Relaxed structures from a DFT study of gaseous HfCp2(NH2)2; name: diamidobis(cyclopentadienyl)hafnium

They can include metastable forms and fragments. An ion may have rearranged or come apart. Learned potentials proposed many of the starting structures.

The neutral form of HfCp2(NH2)2 (10 C, 14 H, 1 Hf and 2 N atoms, singlet), relaxed in ωB97X-D3(BJ):
27
pbc="F F F"
Hf 0.048 0.283 -0.157
C -2.054 -1.015 0.304
C -1.495 -0.699 1.574
C -1.568 0.7 1.747
C -2.168 1.256 0.584
C -2.487 0.191 -0.292
H -2.148 -2.01 -0.131
H -1.082 -1.411 2.288
H -1.191 1.257 2.604
H -2.353 2.314 0.4
H -2.943 0.281 -1.276
C 1.659 -1.284 0.969
C 2.467 -0.299 0.355
C 2.313 -0.413 -1.047
C 1.433 -1.499 -1.304
C 1.028 -2.035 -0.062
H 1.554 -1.444 2.042
H 3.064 0.444 0.88
H 2.789 0.219 -1.797
H 1.096 -1.835 -2.283
H 0.349 -2.875 0.081
N 0.792 2.058 0.634
H 0.219 2.817 0.969
H 1.725 2.411 0.475
N -0.321 0.696 -2.163
H -1.101 1.241 -2.501
H 0.374 0.651 -2.894

The cation of HfCp2(NH2)2 (10 C, 14 H, 1 Hf and 2 N atoms, charge +1, doublet), relaxed in ωB97X-D3(BJ):
27
pbc="F F F"
Hf 0.023 0.138 -0.077
C -2.013 -1.125 0.54
C -1.461 -0.621 1.751
C -1.563 0.792 1.722
C -2.17 1.164 0.493
C -2.458 -0.022 -0.231
H -2.112 -2.176 0.268
H -1.061 -1.218 2.57
H -1.238 1.471 2.511
H -2.406 2.181 0.176
H -2.939 -0.081 -1.207
C 1.563 -1.516 0.93
C 2.377 -0.442 0.491
C 2.303 -0.383 -0.924
C 1.455 -1.435 -1.363
C 0.994 -2.133 -0.219
H 1.429 -1.836 1.963
H 2.96 0.219 1.134
H 2.834 0.322 -1.565
H 1.208 -1.674 -2.398
H 0.345 -3.008 -0.221
N 0.765 2.114 0.201
H 0.193 2.929 0.4
H 1.695 2.431 -0.055
N -0.225 1.07 -1.975
H -1.001 1.671 -2.235
H 0.502 1.165 -2.678

The anion of HfCp2(NH2)2 (10 C, 14 H, 1 Hf and 2 N atoms, charge -1, doublet), relaxed in ωB97X-D3(BJ):
27
pbc="F F F"
Hf 0.036 0.231 -0.127
C -2.179 -1.031 -0.094
C -1.612 -1.079 1.216
C -1.595 0.244 1.752
C -2.193 1.098 0.775
C -2.542 0.321 -0.343
H -2.332 -1.876 -0.766
H -1.287 -1.976 1.74
H -1.266 0.538 2.749
H -2.256 2.183 0.837
H -2.936 0.708 -1.283
C 1.864 -0.968 1.187
C 2.567 -0.155 0.256
C 2.272 -0.597 -1.045
C 1.368 -1.7 -0.956
C 1.137 -1.939 0.432
H 1.897 -0.882 2.273
H 3.16 0.725 0.505
H 2.583 -0.107 -1.966
H 0.992 -2.293 -1.789
H 0.544 -2.754 0.842
N 0.604 2.276 0.299
H 0.95 2.593 1.196
H 1.102 2.787 -0.423
N -0.08 1.057 -2.126
H -0.336 2.035 -2.219
H -0.46 0.561 -2.923
